Relaxed point defects in Mg2AgInS4 (Pmn21)

Each is one defect in a periodic cell, named by the atoms that it adds and removes. Nearby atoms may have rearranged, and its site needn't be the most stable one. Unless it was free, the lattice is the bulk crystal's, which may come from another functional.

Ag in place of one In atom (Ag7In5Mg12S24, charge -2), relaxed in r2SCAN:
48
Lattice="0 6.9714 -6.6226 8.1986 0 -6.6226 -8.1986 -6.9714 -6.6226" pbc="T T T"
S -0.006 1.268 -17.248
Mg 2.003 2.298 -16.578
Ag -0.001 -1.149 -16.54
S -4.099 -1.261 -14.068
S 2.018 2.386 -14.1
S 0 -1.174 -13.929
Mg -2.062 -2.386 -13.273
Mg 2.053 -2.377 -13.276
In -0.006 1.2 -13.319
Mg 6.214 4.677 -13.283
Ag 0.002 -5.788 -13.178
Ag -4.18 1.195 -13.224
Ag 4.093 1.162 -13.213
S -6.1 -2.384 -10.829
S -2.113 -2.355 -10.791
S 2.105 -2.351 -10.795
S 0.006 1.302 -10.81
S 2.119 4.615 -10.809
S 6.09 4.593 -10.826
S -4.103 -5.818 -10.663
S 4.103 1.16 -10.661
S -4.095 1.168 -10.638
In -4.128 -1.209 -9.952
Mg -2.047 2.324 -9.965
Mg 2.056 2.326 -9.95
Mg -6.145 -4.657 -9.879
Mg -2.023 -4.681 -9.949
In 4.1 -1.199 -9.932
Ag -0.009 -1.142 -9.928
Mg 6.151 2.329 -9.872
In 4.13 5.778 -9.917
S -6.162 -4.565 -7.518
S -2.02 -4.595 -7.47
S 4.105 -1.296 -7.464
S -4.102 -1.249 -7.465
S -2.023 2.35 -7.517
S 2.01 2.327 -7.509
S 6.156 2.389 -7.514
S 0.009 5.731 -7.354
S -0.001 -1.148 -7.348
Mg -2.061 -2.305 -6.655
Mg 2.007 4.663 -6.676
Mg 2.052 -2.3 -6.628
In -0.01 1.236 -6.623
Ag 4.156 1.185 -6.613
S -2.104 -2.353 -4.207
S -0.008 1.277 -4.165
Ag 0.005 -1.171 -3.222

Ag in place of one In atom (Ag7In5Mg12S24, charge -1, atomic moments summing to 0.8 μB), relaxed in r2SCAN:
48
Lattice="0 6.9714 -6.6226 8.1986 0 -6.6226 -8.1986 -6.9714 -6.6226" pbc="T T T"
S -0.04 1.291 -17.285
Mg 1.989 2.304 -16.565
Ag 0.003 -1.115 -16.547
S -4.095 -1.285 -14.079
S 2.003 2.373 -14.095
S 0.002 -1.158 -13.949
Mg 2.045 -2.347 -13.262
In -0.019 1.208 -13.284
Mg 6.206 4.645 -13.268
Ag 0.003 -5.792 -13.204
Mg -2.032 -2.331 -13.232
Ag -4.237 1.179 -13.248
Ag 4.09 1.156 -13.206
S -6.109 -2.366 -10.822
S -2.117 -2.352 -10.774
S 2.105 -2.357 -10.796
S 0.001 1.299 -10.789
S 2.114 4.612 -10.808
S 6.106 4.591 -10.805
S -4.099 -5.818 -10.671
S -4.118 1.174 -10.659
S 4.12 1.163 -10.639
Mg -2.06 2.322 -9.963
Mg 2.063 2.324 -9.955
Mg -6.147 -4.655 -9.942
Mg -2.047 -4.666 -9.913
In -4.131 -1.195 -9.947
In 4.104 -1.206 -9.929
Ag -0.002 -1.141 -9.932
Mg 6.184 2.313 -9.912
In 4.124 5.766 -9.938
S -6.235 -4.572 -7.543
S -4.107 -1.264 -7.463
S 4.118 -1.284 -7.453
S -2.011 2.329 -7.509
S 2.049 2.33 -7.495
S 6.245 2.39 -7.487
S -2.064 -4.609 -7.442
S 0.009 -1.161 -7.356
S -0.002 5.736 -7.357
Mg 2.007 4.663 -6.662
Mg -2.055 -2.298 -6.643
Mg 2.059 -2.308 -6.629
In 0.008 1.212 -6.638
Ag 4.194 1.207 -6.641
S -2.102 -2.355 -4.197
S 0.007 1.256 -4.175
Ag 0.005 -1.181 -3.231

Mg in place of one S atom (Ag6In6Mg13S23, charge +2), loosely relaxed in r2SCAN:
48
Lattice="0 6.9714 -6.6226 8.1986 0 -6.6226 -8.1986 -6.9714 -6.6226" pbc="T T T"
S 0 1.245 -17.429
Ag -0.072 -1.155 -16.481
Mg 2.995 1.26 -14.696
S -4.177 -1.248 -13.995
S -0.105 -0.985 -13.971
Ag -3.967 1.244 -13.771
In 0.394 1.48 -13.413
In -0.231 -5.863 -13.265
Mg 1.872 -2.124 -13.285
Mg -2.065 -2.219 -13.232
Mg 6.102 4.628 -13.179
Ag 4.849 1.107 -12.636
Mg 2.084 -4.647 -11.351
S 0.007 1.341 -10.88
S -2.073 -2.315 -10.778
S 1.993 -2.306 -10.828
S -6.177 -2.392 -10.722
S 2.054 4.604 -10.708
S 6.054 4.592 -10.748
S -4.1 -5.806 -10.57
S 4.043 1.125 -10.406
S -4.225 1.219 -10.328
In -4.123 -1.301 -10.011
Mg -1.997 2.339 -10.041
Mg -6.158 -4.687 -9.851
Mg -2.009 -4.625 -9.935
In 4.017 -1.295 -9.887
Ag -0.045 -0.984 -9.909
In 4.076 5.76 -9.864
Mg 1.948 2.321 -9.85
Mg 6.122 2.337 -9.823
S -1.865 -4.476 -7.496
S -4.232 -1.09 -7.465
S -1.971 2.361 -7.534
S 4.001 -1.441 -7.414
S -0.064 -1.11 -7.357
S 2.035 2.356 -7.406
S 6.065 2.405 -7.395
S -0.078 5.754 -7.358
S -6.277 -4.574 -7.282
Mg -2.126 -2.232 -6.646
Mg 1.976 4.647 -6.566
Mg 1.913 -2.15 -6.463
Ag 4.054 0.985 -6.527
In 0.052 1.227 -6.549
S -2.173 -2.334 -4.206
S -0.038 1.289 -4.07
Ag -0.078 -1.162 -3.296

Mg in place of one S atom (Ag6In6Mg13S23, charge +4), loosely relaxed in r2SCAN:
48
Lattice="0 6.9714 -6.6226 8.1986 0 -6.6226 -8.1986 -6.9714 -6.6226" pbc="T T T"
Mg 2.362 2.075 -16.812
Ag -0.035 -1.112 -16.491
S 1.844 2.506 -14.372
S -4.04 -1.189 -14.009
S -0.079 -1.077 -13.909
In 0.053 -5.677 -13.253
Ag -4.004 1.255 -13.327
Mg -2.071 -2.311 -13.182
Mg 1.946 -2.2 -13.241
In 0.013 1.258 -13.201
Mg 6.213 4.961 -13.215
Ag 4.259 1.182 -13.029
Mg 2.878 4.12 -12.924
Ag 0.001 -1.043 -10.773
S -3.788 1.052 -10.77
S 6.075 4.682 -10.776
S 0.043 -5.587 -10.724
S -2.033 -2.503 -10.668
S 2.088 -2.446 -10.716
S -6.111 -2.288 -10.72
S 0.025 1.401 -10.749
S 2.057 4.569 -10.744
S -4.353 -5.891 -10.634
S 4.032 1.208 -10.565
Mg -2.277 -4.944 -10.161
In -4.059 -1.248 -9.884
Mg -6.224 -4.566 -9.824
In 4.073 -1.145 -9.828
Mg -1.994 2.401 -9.828
Mg 2.039 2.354 -9.777
Mg 6.064 2.409 -9.834
In 4.041 5.73 -9.844
Mg 0.037 -3.412 -9.199
S -1.817 -4.439 -7.714
S -6.108 -4.494 -7.379
S -4.206 -1.114 -7.414
S 4.098 -1.134 -7.386
S 6.195 2.392 -7.395
S 2.019 2.466 -7.351
S -2.109 2.576 -7.394
S 0.095 5.922 -7.358
Ag 4.111 1.274 -6.509
Mg 2.118 4.811 -6.545
Mg -2.819 -2.731 -6.364
In -0.056 1.929 -6.307
S -2.153 -2.32 -4.13
S -0.093 1.309 -4.002
Ag -0.008 -1.153 -3.304

Mg in place of one S atom (Ag6In6Mg13S23, charge -2), loosely relaxed in r2SCAN:
48
Lattice="0 6.9714 -6.6226 8.1986 0 -6.6226 -8.1986 -6.9714 -6.6226" pbc="T T T"
Mg 2.12 2.236 -16.74
Ag -0.006 -0.942 -16.554
S 2.245 2.391 -14.372
S -4.131 -1.324 -14.004
S 0.047 -1.326 -14.018
In -0.006 -5.718 -13.599
Mg -2.018 -2.322 -13.268
Mg 2.123 -2.306 -13.246
Ag -3.875 1.033 -13.144
Ag 4.08 1.255 -13.114
In 0.018 2.452 -13.054
Mg 6.117 4.637 -13.095
Ag -0.014 -0.087 -11.994
S 0.021 -5.628 -10.997
S -2.005 -2.365 -10.763
S 2.068 4.448 -10.81
S -4.207 -5.903 -10.683
S 2.038 -2.335 -10.748
S -6.058 -2.322 -10.623
S -3.938 1.105 -10.623
S 6.074 4.647 -10.641
S 4.035 1.107 -10.547
Mg -2.092 -4.779 -10.144
In 4.134 -1.274 -9.863
In 3.976 5.708 -9.862
Mg -6.102 -4.637 -9.773
In -4.007 -1.217 -9.807
S -0.017 0.758 -9.756
Mg 6.063 2.33 -9.821
Mg 1.979 2.209 -9.699
Mg -1.996 2.236 -9.569
Mg -0.01 -1.678 -9.213
S -2.232 -4.603 -7.784
S 4.047 -1.318 -7.386
S 6.02 2.348 -7.359
S -6.011 -4.626 -7.33
S -3.969 -1.21 -7.34
S 1.941 2.507 -7.321
S -0.044 5.773 -7.259
S -1.921 2.364 -7.163
Mg -1.898 -2.41 -6.686
Mg 1.881 -2.329 -6.704
Ag 3.861 1.09 -6.631
Mg 2.008 4.707 -6.459
In 0.146 0.716 -6.406
S -2.122 -2.514 -4.146
S -0.015 1.266 -3.517
Ag -0.005 -1.305 -3.281

Mg in place of one S atom (Ag6In6Mg13S23, charge +3, atomic moments summing to 0.5 μB), loosely relaxed in r2SCAN:
48
Lattice="0 6.9714 -6.6226 8.1986 0 -6.6226 -8.1986 -6.9714 -6.6226" pbc="T T T"
Mg 2.354 2.089 -16.803
Ag -0.036 -1.069 -16.478
S 1.836 2.516 -14.362
S -4.092 -1.211 -13.992
S -0.062 -1.065 -13.883
In 0.027 -5.663 -13.291
Ag -4.074 1.245 -13.347
Mg -2.081 -2.3 -13.207
Mg 1.976 -2.206 -13.221
In 0.002 1.28 -13.182
Mg 6.318 4.857 -13.167
Ag 4.256 1.229 -13.015
Mg 3.004 4.063 -12.91
S -3.797 1.076 -10.784
S 2.072 4.567 -10.769
S -4.343 -5.865 -10.656
S 0.036 -5.547 -10.735
S -2.014 -2.462 -10.673
S 2.11 -2.425 -10.693
S -6.103 -2.245 -10.693
Ag 0.04 -0.999 -10.703
S 0.013 1.445 -10.739
S 6.067 4.707 -10.722
S 4.017 1.207 -10.548
Mg -2.281 -4.897 -10.167
Mg -6.266 -4.563 -9.901
In -4.046 -1.218 -9.879
Mg 6.084 2.403 -9.853
In 4.111 -1.139 -9.783
Mg -2.022 2.42 -9.775
In 4.019 5.764 -9.834
Mg 2.041 2.376 -9.719
Mg 0.044 -3.381 -9.167
S -1.829 -4.406 -7.7
S -6.143 -4.473 -7.429
S -4.192 -1.089 -7.402
S 6.147 2.392 -7.385
S -2.102 2.553 -7.37
S 0.111 5.942 -7.358
S 4.201 -1.15 -7.343
S 1.863 2.446 -7.337
In -0.127 1.123 -6.556
Ag 3.951 1.297 -6.598
Mg 2.052 4.732 -6.521
Mg -2.625 -2.553 -6.388
S -2.113 -2.298 -4.1
S -0.106 1.361 -4.06
Ag 0.046 -1.048 -3.337

Mg in place of one S atom (Ag6In6Mg13S23, charge -3, atomic moments summing to 0.5 μB), loosely relaxed in r2SCAN:
48
Lattice="0 6.9714 -6.6226 8.1986 0 -6.6226 -8.1986 -6.9714 -6.6226" pbc="T T T"
Mg 2.108 2.273 -16.729
Ag -0.007 -0.939 -16.555
S 2.247 2.414 -14.37
S 0.052 -1.419 -14.056
S -4.12 -1.323 -13.982
In -0.006 -5.712 -13.594
Mg -2.021 -2.345 -13.271
Mg 2.136 -2.328 -13.246
Ag -3.839 1.031 -13.117
Ag 4.071 1.262 -13.1
Mg 6.094 4.646 -13.092
In 0.021 2.377 -12.965
Ag -0.009 -0.159 -12.016
S 0.022 -5.632 -10.993
S -2.011 -2.356 -10.777
S 2.005 -2.318 -10.769
S 2.022 4.454 -10.833
S -4.191 -5.879 -10.657
S -6.069 -2.322 -10.626
S -3.955 1.124 -10.599
S 6.089 4.653 -10.642
S 4.033 1.139 -10.534
Mg -2.079 -4.758 -10.125
In 4.166 -1.303 -9.851
In 3.956 5.692 -9.87
Mg -6.096 -4.63 -9.767
In -4.011 -1.216 -9.803
S -0.017 0.761 -9.767
Mg 6.057 2.342 -9.821
Mg 1.969 2.221 -9.724
Mg -1.98 2.249 -9.592
Mg -0.01 -1.666 -9.233
S -2.23 -4.584 -7.775
S 6.007 2.326 -7.359
S -5.994 -4.654 -7.327
S 4.011 -1.313 -7.321
S -3.955 -1.218 -7.33
S 1.943 2.524 -7.342
S -0.05 5.777 -7.261
S -1.925 2.377 -7.18
Mg -1.819 -2.396 -6.722
Mg 1.816 -2.331 -6.717
Ag 3.838 1.098 -6.598
Mg 2.01 4.714 -6.46
In 0.147 0.718 -6.433
S -2.053 -2.54 -4.209
S -0.014 1.289 -3.519
Ag -0.017 -1.273 -3.283

Mg in place of one Ag atom (Ag5In6Mg13S24, charge +1), relaxed in r2SCAN:
48
Lattice="0 6.9714 -6.6226 8.1986 0 -6.6226 -8.1986 -6.9714 -6.6226" pbc="T T T"
S 0.004 1.285 -17.384
Mg 2.057 2.302 -16.561
Ag 0.01 -1.156 -16.52
S -4.091 -1.295 -14.083
S 1.992 2.363 -14.109
S 0.006 -1.181 -13.935
Mg -2.052 -2.339 -13.264
Mg 2.057 -2.339 -13.265
In -0.003 1.186 -13.275
In -0.004 -5.785 -13.244
Ag -4.118 1.131 -13.238
Ag 4.083 1.154 -13.221
Mg 6.153 4.657 -13.24
S -6.081 -2.365 -10.792
S -2.024 -2.316 -10.757
S 2.042 -2.311 -10.764
S 2.078 4.622 -10.817
S 6.108 4.618 -10.791
S -4.094 -5.803 -10.651
S -4.089 1.174 -10.669
S 0.006 1.197 -10.742
S 4.103 1.174 -10.665
Mg 0.009 -1.151 -9.978
Mg -6.152 -4.669 -9.941
Mg -2.051 -4.678 -9.93
In -4.117 -1.177 -9.923
In 4.135 -1.169 -9.925
Mg -2.059 2.335 -9.938
Mg 2.072 2.344 -9.939
Mg 6.159 2.323 -9.94
In 4.098 5.77 -9.941
S -6.199 -4.621 -7.485
S -2.002 -4.616 -7.474
S -4.095 -1.278 -7.453
S 4.098 -1.286 -7.464
S 0 -1.148 -7.49
S 6.193 2.344 -7.482
S -2.02 2.361 -7.497
S 2.015 2.357 -7.495
S 0.001 5.798 -7.34
Mg -2.045 -2.316 -6.652
Mg 2.049 -2.314 -6.639
Ag 4.095 1.14 -6.585
In -0.005 1.238 -6.646
Mg 2.051 4.655 -6.629
S -2.1 -2.36 -4.205
S -0.004 1.264 -4.179
Ag -0.011 -1.15 -3.27

In in place of one S atom (Ag6In7Mg12S23, charge +1), relaxed in r2SCAN:
48
Lattice="0 6.9714 -6.6226 8.1986 0 -6.6226 -8.1986 -6.9714 -6.6226" pbc="T T T"
S 0.013 1.214 -17.439
Ag -0.017 -1.185 -16.454
In 2.949 2.674 -14.834
S -4.151 -1.316 -13.95
S -0.108 -1.087 -13.951
Mg 1.896 -2.202 -13.372
In -0.226 -5.881 -13.275
Ag -3.858 1.131 -13.274
In 0.476 1.395 -13.334
Mg -2.038 -2.304 -13.205
Mg 6.08 4.641 -13.18
Ag 4.324 0.826 -12.992
Mg 2.129 -4.722 -11.355
S 2.014 -2.338 -10.888
S -2.073 -2.423 -10.769
S 6.075 4.595 -10.751
S -6.148 -2.439 -10.723
S -4.072 1.084 -10.652
S -0.018 1.291 -10.749
S 2.101 4.62 -10.662
S 4.038 1.158 -10.569
S -4.098 -5.841 -10.539
In -4.099 -1.306 -9.988
In 4.023 -1.241 -9.965
Mg -2.03 2.313 -9.99
Mg -1.997 -4.689 -9.869
Ag -0.051 -1.082 -9.945
Mg 1.957 2.287 -9.871
Mg 6.11 2.307 -9.9
Mg -6.155 -4.71 -9.826
In 4.129 5.747 -9.778
S -1.857 -4.605 -7.465
S -4.143 -1.351 -7.499
S -2.145 2.355 -7.484
S 6.063 2.355 -7.463
S 4.059 -1.264 -7.447
S 1.959 2.328 -7.416
S -6.265 -4.672 -7.29
S -0.065 -1.096 -7.349
S -0.073 5.718 -7.344
Mg -2.069 -2.375 -6.637
In -0.108 1.272 -6.601
Ag 4.017 1.107 -6.455
Mg 1.985 4.609 -6.548
Mg 1.996 -1.554 -6.263
S -2.153 -2.351 -4.179
S -0.03 1.275 -4.104
Ag -0.064 -1.163 -3.281

In in place of one S atom (Ag6In7Mg12S23, charge +3), loosely relaxed in r2SCAN:
48
Lattice="0 6.9714 -6.6226 8.1986 0 -6.6226 -8.1986 -6.9714 -6.6226" pbc="T T T"
Ag 0.004 -1.104 -16.623
Mg 2.093 2.317 -16.64
S 1.98 2.374 -14.215
S -4.093 -1.414 -14.096
S -0.165 -0.946 -14.033
Mg 1.893 -2.039 -13.551
Ag -4.191 0.913 -13.336
Ag 4.06 1.222 -13.255
Mg 6.35 4.754 -13.272
In 0.091 -5.731 -13.248
Mg -2.026 -2.355 -13.248
In -0.038 1.38 -13.194
Mg 2.849 4.229 -13.033
S 2.433 -2.415 -11.063
S 0.042 -5.635 -10.783
S -1.995 -2.325 -10.785
Ag 0.241 -1.221 -10.76
S -3.98 1.265 -10.764
S 2.134 4.597 -10.796
S 6.13 4.64 -10.843
S -6.056 -2.305 -10.743
S 4.161 1.248 -10.702
S 0.089 1.289 -10.733
S -4.025 -5.784 -10.578
In -4.014 -1.159 -10.022
Mg -6.077 -4.633 -9.946
Mg -1.999 -4.614 -9.924
In 4.231 -1.049 -9.915
Mg -1.922 2.347 -9.881
Mg 6.218 2.377 -9.939
In 4.151 5.785 -9.936
Mg 2.131 2.331 -9.844
S -3.987 -1.249 -7.483
S 4.285 -1.175 -7.478
S -2.026 2.425 -7.47
S 6.282 2.353 -7.494
S -6.065 -4.454 -7.444
S -1.941 -4.209 -7.418
S 1.977 2.21 -7.415
S 0.168 5.864 -7.397
In -1.352 -1.603 -6.873
In -0.09 1.126 -6.606
Mg 2.059 4.546 -6.582
Ag 4.17 1.259 -6.51
Mg -3.864 -3.442 -5.861
S -2.087 -2.363 -4.356
S 0.044 1.29 -4.139
Ag 0.066 -1.099 -3.309

In in place of one S atom (Ag6In7Mg12S23, charge +5), relaxed in r2SCAN:
48
Lattice="0 6.9714 -6.6226 8.1986 0 -6.6226 -8.1986 -6.9714 -6.6226" pbc="T T T"
Mg 2.414 2.065 -16.874
Ag -0.071 -1.133 -16.465
S 1.863 2.451 -14.377
S -4.054 -1.19 -14.04
S -0.082 -1.077 -13.894
In 0.048 -5.64 -13.32
Mg 1.964 -2.154 -13.26
Ag -4.175 1.186 -13.276
Mg -2.087 -2.303 -13.238
Mg 6.24 5.02 -13.21
In 0.004 1.228 -13.142
Ag 4.424 1.148 -12.951
Mg 3.017 4.033 -12.91
S -3.736 1.045 -10.786
S 2.038 4.531 -10.801
S 6.054 4.711 -10.78
S 0.052 -5.582 -10.735
S -2.101 -2.526 -10.707
S 2.167 -2.432 -10.735
S -6.141 -2.248 -10.725
S 0.032 1.321 -10.705
S -4.411 -5.895 -10.64
Ag -0.006 -1.139 -10.646
S 4.037 1.217 -10.539
Mg -2.32 -4.994 -10.215
In -4.098 -1.228 -9.875
In 3.984 5.725 -9.872
Mg -6.253 -4.537 -9.848
In 4.153 -1.12 -9.79
Mg -1.965 2.41 -9.814
Mg 2.031 2.354 -9.762
Mg 6.056 2.442 -9.827
In 0.045 -3.425 -9.188
S -1.824 -4.459 -7.714
S -6.113 -4.439 -7.4
S -4.184 -1.076 -7.411
S 4.101 -1.127 -7.366
S 6.159 2.39 -7.383
S -2.112 2.63 -7.391
S 0.114 5.959 -7.385
S 1.997 2.485 -7.346
Mg 2.11 4.823 -6.552
Ag 4.061 1.279 -6.508
Mg -2.807 -2.701 -6.368
In -0.067 1.935 -6.297
S -2.122 -2.323 -4.142
S -0.117 1.322 -3.994
Ag 0.022 -1.144 -3.333

In in place of one S atom (Ag6In7Mg12S23, charge -1), relaxed in r2SCAN:
48
Lattice="0 6.9714 -6.6226 8.1986 0 -6.6226 -8.1986 -6.9714 -6.6226" pbc="T T T"
In 0.005 0.992 -16.834
Mg 2.422 2.191 -16.381
Ag -0.057 -1.814 -16.191
S -4.076 -1.232 -14.088
S 2.168 2.487 -13.94
S 0.002 -1.234 -13.768
In 0.039 1.262 -13.545
Mg 6.2 4.712 -13.343
Mg -2.102 -2.386 -13.193
Mg 2.091 -2.401 -13.182
Ag -4.27 1.22 -13.231
Ag 4.235 1.16 -13.243
In -0.017 -5.744 -12.973
S -6.132 -2.284 -10.865
S 0.099 1.222 -10.949
S 6.061 4.623 -10.874
S -4.37 -5.831 -10.778
S 2.089 4.649 -10.787
S -2.158 -2.543 -10.737
S 2.153 -2.498 -10.729
S -3.825 1.107 -10.704
S 4.095 1.133 -10.695
Ag -0.031 -1.204 -10.055
Mg 2.057 2.321 -10.052
Mg -1.845 2.352 -10.077
Mg -6.293 -4.599 -9.992
Mg 6.081 2.327 -9.987
In -4.084 -1.212 -9.939
In 4.1 -1.213 -9.932
In 4.094 5.816 -9.941
Mg -2.432 -4.814 -9.747
S -6.255 -4.57 -7.593
S -1.972 2.424 -7.615
S 2.014 2.42 -7.586
S 6.234 2.409 -7.596
S -4.13 -1.25 -7.459
S 4.127 -1.205 -7.461
S 0.014 -1.107 -7.43
S 0.002 5.855 -7.431
S -2.106 -4.514 -7.309
In 0.014 1.266 -6.741
Ag 4.166 1.281 -6.704
Mg 2.012 4.723 -6.73
Mg -2.036 -2.2 -6.624
Mg 2.066 -2.186 -6.6
S -0.093 1.346 -4.28
S -2.055 -2.288 -4.187
Ag 0.033 -1.032 -3.329

In in place of one S atom (Ag6In7Mg12S23, charge -3), loosely relaxed in r2SCAN:
48
Lattice="0 6.9714 -6.6226 8.1986 0 -6.6226 -8.1986 -6.9714 -6.6226" pbc="T T T"
Mg 2.393 1.959 -16.12
Ag 1.001 -0.481 -15.919
S -4.051 -1.283 -14.145
S 2.16 2.478 -13.773
S 0.009 -1.311 -13.67
In 0.09 1.16 -13.434
Mg 6.108 4.759 -13.383
In 0.15 -5.886 -13.24
Ag -4.225 1.128 -13.242
Mg -2.106 -2.426 -13.122
Ag 4.251 1.041 -13.088
Mg 2.043 -2.51 -12.916
S -6.19 -2.343 -10.953
S 6.266 4.907 -10.914
S -4.287 -5.797 -10.819
S 0.129 1.237 -10.832
S 2.092 4.758 -10.79
S 1.266 -3.321 -10.75
S -2.333 -2.322 -10.675
S -3.856 1.21 -10.704
In -0.255 -5.505 -10.572
S 4.26 1.499 -10.619
In 3.596 -1.115 -10.354
Mg -6.242 -4.602 -10.077
Mg -1.841 2.42 -10.05
Mg 2.131 2.417 -10.087
Ag 0.083 -1.2 -10.004
Mg 6.232 2.644 -9.997
In 4.182 5.818 -10.026
In -4.317 -1.073 -9.904
Mg -2.559 -4.527 -9.664
S -6.112 -4.552 -7.687
S 4.069 -1.255 -7.625
S -2.013 2.409 -7.589
S 2.041 2.381 -7.596
S 6.309 2.414 -7.593
S 0.002 5.719 -7.605
S -4.195 -1.32 -7.403
S -0.019 -1.096 -7.382
S -2.035 -4.578 -7.268
Ag 4.237 1.153 -6.82
In 0.001 1.297 -6.75
Mg 2.024 4.689 -6.784
Mg -2.047 -2.239 -6.563
Mg 2.092 -2.127 -6.612
S -0.073 1.384 -4.288
S -2.171 -2.307 -4.187
Ag -0.119 -1.052 -3.504

In in place of one S atom (Ag6In7Mg12S23, charge +2, atomic moments summing to 0.6 μB), relaxed in r2SCAN:
48
Lattice="0 6.9714 -6.6226 8.1986 0 -6.6226 -8.1986 -6.9714 -6.6226" pbc="T T T"
S -0.019 1.22 -17.439
Ag -0.021 -1.181 -16.509
In 2.841 2.504 -14.724
S -0.071 -1.136 -13.979
S -4.138 -1.27 -13.946
In -0.23 -5.887 -13.287
Mg 1.939 -2.224 -13.289
In 0.188 1.277 -13.33
Mg -2.063 -2.314 -13.205
Ag -3.891 1.147 -13.198
Mg 6.104 4.65 -13.166
Ag 4.45 0.844 -12.994
Mg 2.093 -4.756 -11.373
S -2.077 -2.366 -10.766
S 2.048 -2.404 -10.787
S 0.025 1.279 -10.805
S -6.135 -2.411 -10.728
S 2.104 4.625 -10.666
S 6.066 4.606 -10.741
S -4.12 -5.836 -10.595
S 4.055 1.158 -10.591
S -4.108 1.166 -10.521
In -4.11 -1.276 -9.961
In 4.07 -1.229 -9.987
Mg -1.98 2.339 -10.002
Mg -2.038 -4.666 -9.947
Ag -0.018 -1.103 -9.936
Mg 1.995 2.306 -9.878
Mg 6.117 2.322 -9.897
Mg -6.149 -4.688 -9.838
In 4.123 5.774 -9.782
S -1.925 -4.584 -7.509
S 4.037 -1.399 -7.488
S -4.143 -1.329 -7.47
S 6.049 2.344 -7.457
S -2.097 2.383 -7.511
S -0.058 -1.068 -7.362
S 1.983 2.332 -7.43
S -0.06 5.72 -7.352
S -6.258 -4.667 -7.283
Mg -2.05 -2.332 -6.642
In -0.08 1.296 -6.586
Mg 2.005 4.622 -6.558
Ag 4.015 1.025 -6.523
Mg 1.99 -1.519 -6.253
S -2.112 -2.343 -4.197
S -0.025 1.295 -4.102
Ag -0.04 -1.139 -3.283

In in place of one S atom (Ag6In7Mg12S23, charge +4, atomic moments summing to 0.7 μB), relaxed in r2SCAN:
48
Lattice="0 6.9714 -6.6226 8.1986 0 -6.6226 -8.1986 -6.9714 -6.6226" pbc="T T T"
Mg 2.322 2.17 -16.804
Ag -0.074 -1.007 -16.525
S 1.944 2.32 -14.27
S -4.072 -1.199 -14.046
S -0.088 -1.139 -13.932
Mg -2.111 -2.342 -13.251
Mg 1.987 -2.198 -13.324
Ag -4.091 1.202 -13.292
In 0.04 -5.657 -13.231
Mg 6.213 4.968 -13.235
In -0.005 1.149 -13.128
Ag 4.137 1.196 -13.094
Mg 2.949 4.07 -12.913
S -2.15 -2.478 -10.771
S 2.259 -2.411 -10.837
S -3.835 1.11 -10.754
S 2.061 4.551 -10.771
S 6.069 4.706 -10.795
S 0.04 -5.507 -10.696
S -6.173 -2.262 -10.729
Ag 0.036 -1.204 -10.698
S 0.032 1.29 -10.69
S -4.316 -5.854 -10.634
S 4.071 1.23 -10.6
Mg -2.25 -4.86 -10.135
Mg -6.223 -4.559 -9.86
In -4.111 -1.21 -9.939
In 4.174 -1.116 -9.864
Mg 6.091 2.433 -9.859
In 4.027 5.759 -9.88
Mg 2.053 2.331 -9.792
Mg -1.976 2.385 -9.822
In 0.056 -3.057 -8.728
S -1.886 -4.568 -7.619
S -4.152 -1.131 -7.462
S -6.128 -4.504 -7.416
S 4.087 -1.155 -7.42
S 6.173 2.355 -7.423
S 2.016 2.46 -7.367
S -2.123 2.571 -7.39
S 0.091 5.942 -7.355
Mg 2.097 4.801 -6.554
Ag 4.089 1.241 -6.513
Mg -2.846 -2.758 -6.327
In -0.061 1.894 -6.341
S -2.062 -2.33 -4.138
S -0.082 1.312 -4.03
Ag 0.045 -1.125 -3.285

In in place of one S atom (Ag6In7Mg12S23, charge -2, atomic moments summing to 0.5 μB), loosely relaxed in r2SCAN:
48
Lattice="0 6.9714 -6.6226 8.1986 0 -6.6226 -8.1986 -6.9714 -6.6226" pbc="T T T"
Mg 2.423 1.976 -16.017
Ag 0.813 -0.579 -15.906
S -4.068 -1.21 -14.138
S 2.116 2.41 -13.699
S 0.056 -1.292 -13.619
In -0.044 -5.763 -13.433
Mg 6.09 4.787 -13.386
In 0.047 1.15 -13.255
Mg -2.112 -2.377 -13.216
Ag -4.25 1.203 -13.208
Ag 4.267 0.992 -13.104
Mg 2.099 -2.5 -12.869
S -6.165 -2.264 -10.904
S 6.26 4.939 -10.921
S -4.219 -5.767 -10.829
S -2.211 -2.393 -10.757
S 2.093 4.768 -10.787
In -0.033 -5.561 -10.721
S 1.31 -3.339 -10.703
S -3.902 1.143 -10.654
S 0.095 1.234 -10.72
S 4.23 1.462 -10.639
In 3.634 -1.139 -10.392
Mg -6.197 -4.563 -10.078
Mg 2.133 2.433 -10.053
Mg 6.211 2.641 -10.115
Ag 0.106 -1.216 -9.957
Mg -1.899 2.404 -9.982
In 4.17 5.832 -10.02
In -4.166 -1.189 -9.924
Mg -2.46 -4.561 -9.715
S -6.169 -4.534 -7.669
S 4.041 -1.282 -7.667
S 6.168 2.465 -7.703
S 2.025 2.446 -7.564
S -0.024 5.79 -7.591
S -2.027 2.419 -7.534
S -4.164 -1.351 -7.442
S -0.015 -1.098 -7.366
S -2.016 -4.616 -7.332
Ag 4.159 1.108 -6.849
Mg 2.009 4.762 -6.76
In 0.01 1.301 -6.74
Mg -2.029 -2.27 -6.575
Mg 2.082 -2.156 -6.61
S -0.031 1.399 -4.276
S -2.151 -2.344 -4.199
Ag -0.126 -1.048 -3.506
